Relaxed structures from a DFT study of the gas-phase reaction WCl5 + HOSiH2OSiH2OH → W(OSiH2OSiH2OH)Cl4 + HCl; second reactant: a molecular model of a pair of neighbouring silanols, surface modeled: silica

They can include metastable forms and fragments. Learned potentials proposed many of the starting structures.

The reactants' complex (5 Cl, 6 H, 3 O, 2 Si and 1 W atoms, doublet), relaxed in ωB97X-D3(BJ):
17
pbc="F F F"
W 1.956 1.23 0.944
Cl 2.753 1.537 -1.225
Cl 3.449 2.626 1.88
Cl 0.911 0.724 2.955
Cl 0.362 2.822 0.547
Cl 3.204 -0.66 1.114
O 0.523 -0.072 0.016
H -0.16 -0.461 0.618
Si 0.107 -0.153 -1.626
H -0.124 1.199 -2.151
H 1.122 -0.937 -2.344
O -1.305 -0.986 -1.601
Si -2.454 -1.386 -0.517
H -2.86 -2.789 -0.733
H -3.612 -0.465 -0.587
O -1.69 -1.209 0.953
H -2.183 -1.021 1.758
